Relaxed surfaces of TiW4SiB2 (I4/mcm)

Miller indices refer to the conventional cell with roughly a = 6.0 Å, c = 11.0 Å. A slab's termination, or an adsorbate's site, needn't be the most stable one. Unless it was free, the lattice is the bulk crystal's, which may come from another functional.

A (110) slab (12 B, 6 Si, 6 Ti and 24 W atoms), relaxed in r2SCAN with the first 16 atoms held:
48
Lattice="6.9539 0 0 -1.7342 6.7341 0 0 0 26.7856" pbc="T T F"
Ti 0 0 11.63
Si 4.782 1.684 11.63
Ti 2.61 3.367 11.63
Si 0.438 5.051 11.63
W 2.519 0.742 12.365
W 0.091 2.625 12.365
B 3.915 5.051 12.705
W 5.29 0.36 13.76
B 0.658 0.849 13.76
B 1.952 2.518 13.76
W 4.274 3.007 13.76
W 1.846 4.889 13.76
W -0.97 5.212 13.76
B 3.915 5.051 14.816
W 2.519 0.742 15.156
W 0.091 2.625 15.156
Si 4.782 1.684 7.301
Si 0.438 5.051 7.301
Ti 2.614 3.372 7.392
Ti 5.215 6.729 7.392
W 5.179 4.07 8.197
W 2.65 6.031 8.197
B 1.305 1.684 8.676
W 6.182 1.511 9.49
W 3.382 1.856 9.49
W 0.954 3.738 9.49
B 3.267 4.215 9.47
B 4.562 5.886 9.47
W -0.079 6.363 9.49
B 1.305 1.684 10.553
W 5.125 4.113 10.892
W 2.705 5.988 10.892
Ti 0 0 15.904
Si 4.782 1.684 15.894
Ti 2.609 3.367 15.904
Si 0.438 5.051 15.894
W 5.126 4.112 16.602
W 2.704 5.989 16.602
B 1.305 1.684 16.912
W 6.181 1.472 18.026
W 3.383 1.895 18.026
W 0.991 3.748 18.026
W -0.116 6.353 18.026
B 3.332 4.299 18.226
B 4.497 5.802 18.226
B 1.305 1.684 18.735
W 5.475 3.841 19.042
W 2.354 6.26 19.042

A (110) slab (24 B, 12 Si, 12 Ti and 48 W atoms), relaxed in r2SCAN with the first 38 atoms held:
96
Lattice="8.5201 0 0 0 10.9923 0 0 0 27.5202" pbc="T T F"
B 6.39 0 11.29
B 2.13 5.496 11.29
W 2.13 1.536 11.63
W 6.39 3.96 11.63
W 6.39 7.032 11.63
W 2.13 9.456 11.63
Ti 0 0 12.365
Ti 4.26 0 12.365
Si 0 2.748 12.365
Si 4.26 2.748 12.365
Ti 0 5.496 12.365
Ti 4.26 5.496 12.365
Si 0 8.244 12.365
Si 4.26 8.244 12.365
W 6.39 1.536 13.099
W 2.13 3.96 13.099
W 2.13 7.032 13.099
W 6.39 9.456 13.099
B 2.13 0 13.439
B 6.39 5.496 13.439
B 5.335 0 14.495
B 7.446 0 14.495
W 0.735 1.536 14.495
W 3.525 1.536 14.495
W 4.995 3.96 14.495
W 7.786 3.96 14.495
B 1.075 5.496 14.495
B 3.186 5.496 14.495
W 4.995 7.032 14.495
W 7.786 7.032 14.495
W 0.735 9.456 14.495
W 3.525 9.456 14.495
B 2.13 0 15.55
B 6.39 5.496 15.55
W 6.39 1.536 15.89
W 2.13 3.96 15.89
W 2.13 7.032 15.89
W 6.39 9.456 15.89
W 6.39 1.338 7.678
W 6.39 9.654 7.678
Ti 0.215 0 7.978
Ti 4.045 0 7.978
Si 4.269 2.692 7.961
Si 8.511 2.692 7.961
Si 4.269 8.3 7.961
Si 8.511 8.3 7.961
Ti 4.27 5.496 8.141
Ti 8.51 5.496 8.141
W 6.39 3.904 8.922
W 6.39 7.088 8.922
W 2.13 1.675 8.985
W 2.13 9.317 8.985
B 6.39 0 9.361
B 2.13 5.496 9.415
B 1.085 0 10.198
B 3.175 0 10.198
W 4.968 1.532 10.234
W 7.812 1.532 10.234
W 0.707 3.957 10.21
W 3.553 3.957 10.21
B 5.323 5.496 10.213
B 7.457 5.496 10.213
W 0.707 7.036 10.21
W 3.553 7.036 10.21
W 4.968 9.46 10.234
W 7.812 9.46 10.234
Ti 0.018 0 16.617
Ti 4.242 0 16.617
Si 0.028 2.744 16.629
Si 4.232 2.744 16.629
Ti 4.274 5.496 16.632
Ti 8.506 5.496 16.632
Si 0.028 8.249 16.629
Si 4.232 8.249 16.629
W 6.39 3.955 17.319
W 6.39 7.038 17.319
B 6.39 0 17.64
W 2.13 1.582 17.56
B 2.13 5.496 17.619
W 2.13 9.41 17.56
W 4.968 1.492 18.687
W 7.812 1.492 18.687
W 0.687 4.057 18.713
W 3.573 4.057 18.713
W 0.687 6.935 18.713
W 3.573 6.935 18.713
W 4.968 9.5 18.687
W 7.812 9.5 18.687
B 1.127 0 18.763
B 3.133 0 18.763
B 5.432 5.496 18.951
B 7.348 5.496 18.951
B 6.39 0 19.497
B 2.13 5.496 19.492
W 6.39 3.51 19.751
W 6.39 7.482 19.751

A (001) slab (8 B, 4 Si, 4 Ti and 16 W atoms), relaxed in r2SCAN with the first 16 atoms held:
32
Lattice="6.0247 0 0 0 6.0247 0 0 0 24.5203" pbc="T T F"
Ti 0 0 10.118
B 2.266 0.746 10.118
B 5.278 2.266 10.118
Ti 3.012 3.012 10.118
B 0.746 3.759 10.118
B 3.759 5.278 10.118
W 3.999 0.987 11.654
W 0.987 2.026 11.654
W 5.038 3.999 11.654
W 2.026 5.038 11.654
Si 0 0 12.866
Si 3.012 3.012 12.866
W 2.026 0.987 14.078
W 5.038 2.026 14.078
W 0.987 3.999 14.078
W 3.999 5.038 14.078
Si 0 0 7.393
Si 3.012 3.012 7.393
W 4.066 1.053 8.625
W 1.053 1.959 8.625
W 4.971 4.066 8.625
W 1.959 4.971 8.625
Ti 0 0 15.649
B 3.745 0.732 15.639
B 0.732 2.28 15.639
Ti 3.012 3.012 15.649
B 5.292 3.745 15.639
B 2.28 5.292 15.639
W 1.989 1.023 17.051
W 5.002 1.989 17.051
W 1.023 4.035 17.051
W 4.035 5.002 17.051

A (211) slab (16 B, 8 Si, 8 Ti and 32 W atoms), relaxed in r2SCAN with the first 25 atoms held:
64
Lattice="6.9539 0 0 -0.8756 10.9628 0 0 0 24.8832" pbc="T T F"
W 0.07 5.045 10.501
Si 1.296 10.859 10.641
W 1.825 2.417 10.907
W 3.559 9.706 10.952
W 2.498 6.779 11.232
Ti 4.344 1.447 11.295
W 5.314 7.078 11.358
W 4.253 4.151 11.638
W 6.863 0.477 11.684
Si 6.516 2.998 11.949
W 0.789 8.812 12.09
B 0.429 6.518 12.268
B 5.42 9.262 12.28
Ti 1.734 4.549 12.604
B 3.039 2.581 12.94
B 4.127 10.799 12.928
W 2.68 0.287 13.118
Si 3.906 6.101 13.258
W 3.559 8.621 13.524
W 6.169 4.948 13.569
W 5.108 2.021 13.849
Ti 6.078 7.652 13.912
W 0.97 2.32 13.975
W 1.643 6.682 14.3
W 5.987 10.356 14.255
Ti 4.341 3.11 7.439
B -0.267 9.359 7.841
Si -0.379 4.746 7.906
B 5.6 1.013 7.959
W 4.538 9.826 8.043
W 1.76 3.323 8.471
Ti 1.766 6.151 8.54
W 6.218 7.246 8.459
W 0.744 0.526 8.653
W 3.537 0.94 8.778
W 1.61 8.968 9.021
Si 3.832 7.68 9.088
W 4.326 5.192 9.157
W 6.017 2.636 9.446
B 5.623 0.33 9.697
B 3.703 3.037 9.655
Ti 6.063 9.316 10.061
B 2.374 4.611 10.276
B 0.483 7.34 10.292
Si 1.279 9.202 14.576
W 3.372 4.052 14.695
B 2.976 1.763 14.914
B 1.078 4.518 14.96
Ti 3.476 10.751 15.139
B 4.766 8.783 15.487
B -0.195 6.048 15.635
W 4.45 6.455 15.781
W 6.06 3.891 15.994
Si 6.586 1.428 16.144
W 1.845 0.131 16.181
W -0.142 8.17 16.403
W 2.706 8.572 16.548
Ti 1.696 2.953 16.647
W 1.873 5.874 16.698
W 4.188 1.854 16.751
B 4.782 8.104 17.22
W 4.986 10.236 17.153
Si 3.857 4.327 17.258
B 2.841 10.699 17.354

A (112) slab (16 B, 8 Si, 8 Ti and 32 W atoms), relaxed in r2SCAN with the first 23 atoms held:
64
Lattice="6.9539 0 0 0 8.5201 0 0 0 27.5359" pbc="T T F"
B 5.002 2.13 11.733
W 6.863 0.735 11.84
W 6.863 3.525 11.84
W 2.68 2.13 12.222
Ti 4.344 0 12.582
Ti 4.344 4.26 12.582
W 6.008 6.39 12.943
W 1.825 4.995 13.325
W 1.825 7.786 13.325
B 3.686 6.39 13.432
W 5.108 2.13 14.104
Si 6.516 0 14.266
B 3.039 1.075 14.266
B 3.039 3.186 14.266
Si 6.516 4.26 14.266
W 0.97 2.13 14.428
B 2.393 6.39 15.1
W 4.253 4.995 15.207
W 4.253 7.786 15.207
W 0.07 6.39 15.589
Ti 1.734 0 15.95
Ti 1.734 4.26 15.95
W 3.398 2.13 16.31
Si 4.811 0.024 7.482
Si 4.811 4.236 7.482
B 1.31 1.245 7.608
B 1.31 3.015 7.608
W 3.36 2.13 7.685
W 6.193 2.13 7.88
B 0.78 6.39 8.414
W 2.52 4.946 8.512
W 2.52 7.834 8.512
W 5.157 6.39 8.831
Ti 6.938 4.313 9.073
Ti 6.938 8.467 9.073
W 1.646 2.13 9.704
W 4.427 0.725 9.978
W 4.427 3.536 9.978
B 6.295 2.13 10.089
W 0.756 6.39 10.735
Si 2.147 4.276 10.896
B 5.649 5.35 10.861
B 5.649 7.43 10.861
Si 2.147 8.505 10.896
W 3.564 6.39 11.064
W 6.175 0.74 16.71
W 6.175 3.52 16.71
B 1.078 2.13 16.799
W 2.509 6.39 17.437
Si 3.937 0.005 17.624
Si 3.937 4.255 17.624
B 0.425 5.303 17.682
B 0.425 7.477 17.682
W 5.338 6.39 17.782
W 1.658 0.729 18.515
W 1.658 3.531 18.515
B 6.741 2.13 18.64
W 4.4 2.13 18.84
Ti 6.102 0.01 19.449
Ti 6.102 4.25 19.449
W 0.941 6.39 19.636
W 3.467 5.132 19.854
W 3.467 7.648 19.854
B 5.42 6.39 20.114

A (310) slab (24 B, 12 Si, 12 Ti and 48 W atoms), relaxed in r2SCAN:
96
Lattice="10.9977 0 0 -5.5042 9.5212 0 0 0 25.2269" pbc="T T F"
B 9.339 0.957 7.528
Si 2.929 1.362 7.683
W 0.087 4.734 7.662
Si 5.78 6.303 7.683
W 1.439 7.076 7.662
Ti -3.821 8.55 7.715
Ti 4.412 3.8 7.767
W -2.675 5.771 7.794
W -0.842 8.949 7.794
B 2.305 5.015 7.951
B 6.604 2.535 8.126
W 7.259 0.431 8.225
W 8.753 3.021 8.225
W 0.41 1.429 8.263
B -0.665 6.729 8.251
W 4.462 8.451 8.263
B -2.165 7.594 9.148
W 4.979 1.687 9.41
W 2.302 3.235 9.388
W 6.525 4.366 9.41
W 3.845 5.909 9.388
Si -0.245 3.34 9.729
Si 2.479 8.062 9.729
B -5.055 9.262 9.746
Ti 9.34 0.957 9.841
B 7.254 2.16 9.794
Ti 1.082 5.721 9.805
W 2.688 0.218 10.04
W 6.65 7.086 10.04
W -1.612 5.513 10.105
W -0.086 8.158 10.105
B 4.369 3.824 10.204
B 2.78 4.742 11.145
W 0.522 1.463 11.333
W 4.488 8.337 11.333
W 7.205 0.409 11.364
W 8.745 3.079 11.364
B -4.261 8.804 11.62
Si 4.655 0.494 11.66
Ti 6.026 2.868 11.671
Si 7.396 5.244 11.66
B -0.127 6.419 11.724
Ti -2.216 7.624 11.662
W 3.34 2.643 11.954
W 0.595 4.217 11.975
W 4.877 5.307 11.954
W 2.141 6.896 11.975
B 9.337 0.958 12.166
B 7.707 1.898 13.061
W 2.707 0.213 13.273
W -1.598 5.482 13.252
W 6.664 7.071 13.273
W -0.052 8.161 13.252
B 0.67 5.959 13.503
Si 1.392 2.362 13.567
B 4.804 3.573 13.607
Ti 2.759 4.754 13.565
Si 4.145 7.134 13.567
Ti -5.483 9.509 13.556
W 5.525 1.393 13.894
W -1.158 2.447 13.863
W 7.053 4.04 13.894
W 2.796 9.299 13.863
B -2.237 7.636 14.082
B -3.826 8.553 15.023
W 0.629 4.219 15.122
W 2.155 6.865 15.122
W 3.36 2.639 15.187
W 4.89 5.292 15.187
B 9.791 0.696 15.433
Ti 7.705 1.9 15.386
Ti -0.539 6.656 15.422
B 5.597 3.116 15.481
Si -1.936 4.316 15.498
Si 0.788 9.037 15.498
W 1.068 1.169 15.817
W -3.302 6.468 15.839
W 5.016 8.012 15.817
W -1.759 9.142 15.839
B 2.708 4.783 16.079
W 5.637 1.428 16.964
W -1.211 2.425 17.002
W 7.079 3.926 16.964
B 1.208 5.648 16.976
W 2.788 9.356 17.002
B 10.441 0.321 17.101
B -1.762 7.362 17.276
W 1.385 3.429 17.432
W 3.218 6.606 17.432
Si 3.118 1.494 17.544
Ti 4.364 3.828 17.512
Si 5.76 6.074 17.544
Ti -3.869 8.578 17.46
W -0.896 5.301 17.565
W 0.456 7.643 17.565
B 7.706 1.899 17.699

A (213) slab (20 B, 10 Si, 10 Ti and 40 W atoms), relaxed in r2SCAN with the first 27 atoms held:
80
Lattice="6.9539 0 0 2.6098 13.2163 0 0 0 25.0505" pbc="T T F"
W 6.169 1.504 10.614
Si 6.516 11.072 10.626
Ti 1.734 6.523 11.169
Si 3.906 1.975 11.711
W 4.253 11.542 11.723
B 7.383 3.014 11.985
B 9.346 12.919 11.975
W 2.498 4.076 12.097
W 6.169 7.045 12.074
W 3.398 8.491 12.06
Ti 8.688 10.643 12.254
W 1.643 1.025 12.434
W 5.314 3.993 12.41
W 7.024 12.794 12.448
B 7.383 5.055 12.523
B 8.03 8.367 12.533
Si 3.906 6.094 12.797
W 6.169 9.743 12.785
Ti 6.078 1.546 13.339
W 1.643 6.565 13.894
Si 3.906 10.214 13.882
B 6.737 7.942 14.146
W 3.559 2.067 14.244
W 0.789 3.514 14.23
B 7.383 11.253 14.156
W 2.498 12.315 14.268
Ti 6.078 5.666 14.425
Si 9.196 11.929 7.326
W 6.975 8.374 7.658
B 5.103 9.593 7.684
B 5.635 13.112 7.744
Ti 4.342 7.39 7.781
W 1.844 3.745 7.913
W 6.01 5.211 7.946
W 5.088 0.645 8.035
B 3.013 1.682 8.098
B 3.703 5.16 8.1
W 2.524 9.515 8.115
W 6.887 11.047 8.138
W 0.966 0.698 8.223
Si 6.512 2.758 8.176
W 1.815 6.455 8.497
Ti 4.338 11.476 8.85
W 4.274 3.263 9.334
Si 6.492 6.96 9.57
B 2.413 4.671 9.828
B 3.052 7.974 9.755
W 5.093 9.053 9.943
W 8.774 12.009 9.915
W 3.384 0.236 9.975
Ti 1.735 2.406 10.088
W 6.997 4.535 10.251
W 4.247 6.006 10.265
W 7.914 8.975 10.258
B 3.042 10.032 10.314
B 1.067 0.106 10.379
W 4.419 7.826 14.545
W 8.598 9.268 14.589
W 5.325 12.224 14.565
B 5.403 3.401 14.683
B 4.753 0.097 14.751
Si 1.318 1.113 14.95
W 3.515 4.772 14.974
Ti 6.089 9.802 15.654
W 5.988 1.602 16.013
W 6.843 7.355 16.288
Si 1.313 5.298 16.367
W 3.539 10.236 16.366
W 7.89 11.769 16.39
B 4.125 2.925 16.492
W 2.73 7.365 16.523
W 1.807 2.869 16.593
W 5.96 4.337 16.621
B 4.805 6.382 16.553
Ti 3.466 0.657 16.72
B 4.786 8.204 16.772
B 5.316 11.685 16.82
W 3.441 12.914 16.859
Si 8.188 9.336 17.172
Ti 3.492 4.805 17.663

A (102) slab (24 B, 12 Si, 12 Ti and 48 W atoms), relaxed in r2SCAN:
96
Lattice="6.0247 0 0 0 16.31 0 0 0 25.897" pbc="T T F"
B 3.804 0.399 7.478
B 2.221 8.554 7.478
W 1.813 6.301 7.62
W 4.211 14.456 7.62
Si 2.958 4.081 7.663
Si 3.067 12.236 7.663
Ti 0.097 0.013 7.757
W 4.837 2.42 7.817
Ti 5.928 8.168 7.757
W 1.188 10.575 7.817
W 4.939 5.669 8.148
B 3.622 7.599 8.107
W 1.085 13.824 8.148
B 2.403 15.754 8.107
W 2.224 1.751 8.487
W 3.801 9.906 8.487
W 0.995 4.155 9.387
B 0.613 6.479 9.434
W 5.03 12.31 9.387
B 5.412 14.634 9.434
W 4.084 0.271 9.751
W 1.941 8.426 9.751
Si 0.074 1.819 9.854
Ti 2.979 5.931 9.888
Si 5.951 9.974 9.854
Ti 3.045 14.086 9.888
W 4.011 3.372 10.109
W 2.014 11.527 10.109
B 5.277 5.385 10.364
W 4.962 7.708 10.36
B 0.748 13.54 10.364
W 1.062 15.863 10.36
B 2.256 4.258 11.403
B 3.768 12.413 11.403
W 2.053 1.94 11.483
W 3.971 10.095 11.483
W 0.965 6.226 11.697
W 5.06 14.381 11.697
Ti 0.016 3.698 11.912
Ti 6.008 11.853 11.912
Si 2.994 7.77 11.953
Si 3.031 15.925 11.953
W 5.079 1.174 12.164
W 0.946 9.329 12.164
B 3.791 3.142 12.434
W 4.007 5.461 12.392
B 2.233 11.297 12.434
W 2.018 13.616 12.392
B 0.779 2.041 13.463
W 5.03 7.877 13.505
B 5.246 10.196 13.463
W 0.994 16.032 13.505
W 2.067 4.009 13.733
W 3.958 12.164 13.733
Si 0.019 5.568 13.944
Si 6.006 13.723 13.944
Ti 3.029 1.485 13.985
Ti 2.996 9.64 13.985
W 2.048 7.112 14.2
W 3.977 15.267 14.2
W 5.066 3.243 14.414
W 0.959 11.398 14.414
B 5.269 0.925 14.494
B 0.756 9.08 14.494
W 4.074 5.63 15.537
B 3.76 7.953 15.533
W 1.95 13.785 15.537
B 2.265 16.108 15.533
W 0.998 1.811 15.788
W 5.026 9.966 15.788
Si 3.086 3.364 16.043
Ti 0.033 7.407 16.009
Si 2.939 11.519 16.043
Ti 5.992 15.562 16.009
W 1.071 4.912 16.146
W 4.953 13.067 16.146
W 4.007 1.028 16.51
B 2.399 6.859 16.463
W 2.017 9.183 16.51
B 3.625 15.014 16.463
W 5.236 3.432 17.41
W 0.789 11.587 17.41
W 4.098 7.669 17.749
W 1.927 15.824 17.749
B 5.415 5.739 17.79
B 0.61 13.894 17.79
W 1.824 2.763 18.08
Ti 3.109 5.17 18.14
W 4.2 10.918 18.08
Ti 2.916 13.325 18.14
Si 5.97 1.102 18.234
Si 0.055 9.257 18.234
W 1.199 7.037 18.277
W 4.826 15.192 18.277
B 0.792 4.784 18.419
B 5.233 12.939 18.419

A (111) slab (24 B, 12 Si, 12 Ti and 48 W atoms), relaxed in r2SCAN with the first 39 atoms held:
96
Lattice="8.5201 0 0 -4.2601 11.789 0 0 0 26.8947" pbc="T T F"
Si 0 2.562 11.333
Si 4.26 2.562 11.333
B 6.39 5.513 11.324
B 2.13 11.401 11.342
W 2.13 1.167 11.58
W 0.735 9.587 11.771
W 3.525 9.587 11.771
W 2.13 6.823 12.196
Ti 0 5.125 12.326
Ti 4.26 5.125 12.326
B -3.186 11.019 12.326
B -1.075 11.019 12.326
W 6.39 3.427 12.456
W 4.995 0.663 12.881
W 7.786 0.663 12.881
W -2.13 9.083 13.072
B 2.13 4.736 13.328
Si 0 7.687 13.319
Si 4.26 7.687 13.319
B 2.13 10.638 13.311
W -2.13 6.292 13.566
W 0.735 2.923 13.757
W 3.525 2.923 13.757
W 2.13 0.158 14.183
B -1.075 4.355 14.312
B 5.335 4.355 14.312
Ti 0 10.25 14.312
Ti 4.26 10.25 14.312
W 2.13 8.552 14.442
W 0.735 5.787 14.868
W 3.525 5.787 14.868
W 6.39 2.419 15.059
Si 0 1.023 15.306
Si 4.26 1.023 15.306
B 2.13 3.974 15.297
B -2.13 9.861 15.314
W 2.13 11.416 15.552
W -0.735 8.048 15.743
W 4.995 8.048 15.743
B 2.13 1.029 7.679
W -3.566 11.223 8.002
W -0.695 11.223 8.002
Ti 0.067 6.601 8.296
Ti 4.192 6.6 8.296
B 5.371 0.759 8.39
B 7.409 0.759 8.39
W -2.131 8.401 8.508
W 2.13 4.687 8.713
W 0.713 2.175 8.962
W 3.545 2.175 8.962
B -2.13 6.196 9.134
Si 0.158 9.143 9.053
Si 4.102 9.143 9.052
W 2.13 10.7 9.173
B 2.13 0.376 9.424
W 2.13 7.778 9.711
W -0.737 4.483 9.812
W 4.998 4.483 9.813
W 6.39 1.832 10.062
B 1.007 5.877 10.315
B 3.253 5.877 10.315
Ti 0.003 0.013 10.379
Ti 4.257 0.013 10.379
W -2.13 10.039 10.472
W -0.735 7.346 10.857
W 4.994 7.345 10.856
W 2.13 3.965 11.118
W 6.39 5.331 16.173
Ti 0.002 3.577 16.283
Ti 4.258 3.577 16.282
B 1.057 9.495 16.324
B 3.203 9.495 16.324
W 2.13 1.854 16.399
W -3.54 10.898 16.836
W -0.72 10.898 16.836
W 2.13 7.572 16.894
B 6.39 3.202 17.226
B -2.13 9.074 17.224
W 2.13 4.701 17.436
Si 0.108 6.219 17.517
Si 4.152 6.219 17.517
W 4.917 1.417 17.831
W 7.864 1.417 17.832
W 2.131 10.682 18.057
W -2.13 7.074 18.245
B 1.189 2.841 18.353
B 3.072 2.841 18.352
Ti 0.159 8.711 18.378
Ti 4.101 8.711 18.379
W 2.131 0.761 18.749
W -0.713 4.187 18.654
W 4.974 4.187 18.653
B 6.39 2.597 18.991
W -2.13 9.79 19.227
Si -0.027 11.174 19.365
Si 4.288 11.175 19.365

A (114) slab (20 B, 10 Si, 10 Ti and 40 W atoms), relaxed in r2SCAN with the first 26 atoms held:
80
Lattice="8.5201 0 0 4.2601 10.1391 0 0 0 26.0244" pbc="T T F"
W 9.255 9.182 10.97
W 12.046 9.182 10.97
B 6.39 5.656 11.416
W 2.13 2.764 11.454
W 6.39 8.009 11.727
B 3.186 4.769 11.989
B 9.595 4.769 11.989
W 6.39 1.529 12.251
W 10.65 6.775 12.523
B 6.39 3.882 12.561
W 0.735 0.357 13.007
W 3.525 0.357 13.007
Ti 4.26 2.979 13.143
Ti 8.52 2.979 13.143
Si 4.26 8.049 13.143
Si 8.52 8.049 13.143
W 4.995 5.602 13.279
W 7.786 5.602 13.279
B 2.13 2.076 13.726
W 10.65 9.323 13.764
W 2.13 4.429 14.036
B 5.335 1.189 14.298
B 7.446 1.189 14.298
W 6.39 8.089 14.56
W 6.39 3.195 14.832
B 2.13 0.302 14.87
B 5.501 1.906 7.579
B 7.28 1.906 7.579
W 6.39 8.757 7.808
B 2.13 0.893 8.037
W 6.39 3.733 8.242
Ti 4.329 0.003 8.345
Ti 8.451 0.003 8.345
Si 4.255 5.082 8.41
Si 8.525 5.082 8.41
W 3.647 7.519 8.497
W 9.133 7.519 8.497
W 3.633 2.562 8.649
W 9.147 2.562 8.649
B 10.65 9.103 9.108
W 6.39 6.384 9.216
W 6.39 1.306 9.546
B 5.283 8.39 9.689
B 7.497 8.39 9.689
W 2.13 5.046 9.869
B 10.65 7.457 10.184
W 2.13 0.199 10.251
W 4.976 3.925 10.697
W 7.804 3.925 10.697
Si 4.243 1.47 10.822
Si 8.537 1.47 10.822
Ti 4.25 6.549 10.824
Ti 8.53 6.549 10.824
W 3.514 6.914 15.313
W 9.266 6.914 15.313
Si 4.269 4.498 15.456
Si 8.511 4.498 15.456
Ti 4.25 9.549 15.458
Ti 8.53 9.549 15.458
W 3.535 2.032 15.585
W 9.245 2.032 15.585
W 6.39 5.758 16.016
B 10.65 8.641 16.069
W 6.39 0.934 16.471
B 5.307 7.728 16.6
B 7.473 7.728 16.6
W 2.13 4.536 16.756
W 6.39 9.783 17.082
B 10.65 6.863 17.281
W 5.042 3.332 17.493
W 7.738 3.332 17.493
W 3.614 8.578 17.757
W 9.166 8.578 17.757
Si 4.239 0.901 17.934
Si 8.541 0.901 17.934
Ti 4.224 5.918 17.857
Ti 8.556 5.918 17.857
W 2.13 2.334 17.993
B 6.39 5.043 18.248
W 6.39 7.32 18.485

A (101) slab (8 B, 4 Si, 4 Ti and 16 W atoms), relaxed in r2SCAN with the first 13 atoms held:
32
Lattice="6.0247 0 0 -3.0123 6.2675 0 0 0 24.9228" pbc="T T F"
W 2.026 5.693 10.577
B 0.746 3.731 10.961
W -0.987 5.193 11.488
Ti 3.012 3.372 11.615
W 0.987 1.551 11.742
B -0.746 3.013 12.27
W 3.999 1.051 12.653
Si 3.012 5.782 12.936
W 0.987 4.245 13.219
B 2.266 2.283 13.602
W 3.999 3.745 14.13
Ti 0 1.924 14.257
W 2.026 0.103 14.384
Si 0.077 2.518 7.534
W 3.965 3.9 7.582
W 4.22 0.93 8.102
B 2.231 5.189 8.282
W 0.857 0.408 8.843
Ti 0.011 4.832 8.857
W 2.043 3.024 9.109
B 3.801 4.476 9.663
W -0.991 2.485 10.013
Si 2.968 0.928 10.245
B 3.712 1.554 14.904
W 1.994 5.869 15.241
Si 0.023 4.332 15.727
W 2.064 2.81 15.857
B 0.804 0.919 16.368
W 4.938 2.248 16.606
W -2.232 4.86 16.763
Ti 3.08 0.409 16.982
B 5.549 0.298 17.392

A (100) slab (16 B, 8 Si, 8 Ti and 32 W atoms), relaxed in r2SCAN:
64
Lattice="6.0247 0 0 0 10.9923 0 0 0 25.7505" pbc="T T F"
W 0.849 1.644 7.553
W 5.176 3.853 7.553
W 5.176 7.14 7.553
W 0.849 9.349 7.553
B 5.498 0 7.807
B 0.527 5.496 7.807
Ti 3.04 0 8.177
Si 3.012 2.748 8.163
Ti 2.985 5.496 8.177
Si 3.012 8.244 8.163
B 0.772 0 9.145
B 5.253 5.496 9.145
W 5.02 1.527 9.411
W 1.004 3.969 9.411
W 1.004 7.024 9.411
W 5.02 9.465 9.411
W 2.04 1.543 10.344
W 3.985 3.953 10.344
W 3.985 7.04 10.344
W 2.04 9.449 10.344
B 3.717 0 10.617
B 2.307 5.496 10.617
Ti 6.023 0 11.386
Si 0 2.748 11.392
Ti 0.002 5.496 11.386
Si 0 8.244 11.392
B 2.276 0 12.085
B 3.749 5.496 12.085
W 4.001 1.534 12.359
W 2.024 3.962 12.359
W 2.024 7.03 12.359
W 4.001 9.459 12.359
W 0.989 1.534 13.391
W 5.036 3.962 13.391
W 5.036 7.03 13.391
W 0.989 9.459 13.391
B 5.288 0 13.666
B 0.736 5.496 13.666
Ti 3.01 0 14.364
Si 3.012 2.748 14.358
Ti 3.014 5.496 14.364
Si 3.012 8.244 14.358
B 0.705 0 15.134
B 5.32 5.496 15.134
W 5.052 1.543 15.406
W 0.972 3.953 15.406
W 0.972 7.04 15.406
W 5.052 9.449 15.406
W 2.008 1.527 16.34
W 4.017 3.969 16.34
W 4.017 7.024 16.34
W 2.008 9.465 16.34
B 3.784 0 16.605
B 2.24 5.496 16.605
Ti 0.028 0 17.574
Si 0 2.748 17.587
Ti 5.997 5.496 17.574
Si 0 8.244 17.587
B 2.486 0 17.944
B 3.539 5.496 17.944
W 3.861 1.644 18.198
W 2.163 3.853 18.198
W 2.163 7.14 18.198
W 3.861 9.349 18.198

A (103) slab (16 B, 8 Si, 8 Ti and 32 W atoms), relaxed in r2SCAN with the first 23 atoms held:
64
Lattice="6.0247 0 0 -3.0123 10.5771 0 0 0 27.2964" pbc="T T F"
W -0.987 8.241 11.56
B 2.266 5.074 11.688
W 5.038 1.497 12.066
W 2.026 7.353 12.1
Si 3.012 9.714 12.083
B -0.746 3.776 12.478
W 2.026 0.609 12.606
Ti 3.012 3.138 12.866
W 3.999 5.667 13.125
B 0.746 2.501 13.253
Si 0 7.14 13.648
W 0.987 9.5 13.631
W 0.987 4.779 13.665
B 3.759 1.202 14.043
W -2.026 8.613 14.171
Ti 0 0.565 14.431
W 5.038 3.093 14.691
B -0.746 10.504 14.819
W 2.026 2.206 15.231
Si 3.012 4.566 15.214
W 2.026 6.927 15.196
B 2.266 9.206 15.608
W -0.987 6.039 15.736
Si 2.988 6.844 7.395
W -1.866 9.057 7.573
B 0.733 0.745 7.85
W 1.054 8.395 7.999
Ti 3.049 0.299 8.071
B 2.354 10.27 8.278
W 1.781 2.674 8.564
Si -0.12 4.327 8.793
W -1.049 6.643 9.006
W 5.198 1.888 9.087
W 1.931 5.788 9.43
B -0.664 8.915 9.386
Ti 3.014 8.308 9.747
W 1.04 0.198 10.058
B 0.704 7.654 10.095
Si 3.057 1.701 10.453
W 4.01 4.056 10.514
W 1.017 9.948 10.532
B 3.709 6.316 10.873
W 0.99 3.175 11.01
Ti -0.011 5.708 11.299
Ti -0.009 8.575 16.02
W 4.005 0.535 16.278
B 3.716 7.955 16.419
Si 0.045 2.014 16.837
W 1.015 4.339 16.76
W -2.024 10.22 16.832
W 4.047 3.515 17.227
B 0.711 6.628 17.181
Ti 3.02 5.989 17.538
W 1.942 8.471 17.816
B -0.657 5.381 17.93
W 2.184 1.827 18.208
W -1.033 7.626 18.271
Si -0.075 9.957 18.498
W 4.795 1.072 18.727
B 2.345 4.015 18.921
Ti 0.018 3.478 19.249
W 1.123 5.925 19.256
B 3.764 2.999 19.433
W 4.077 5.239 19.692
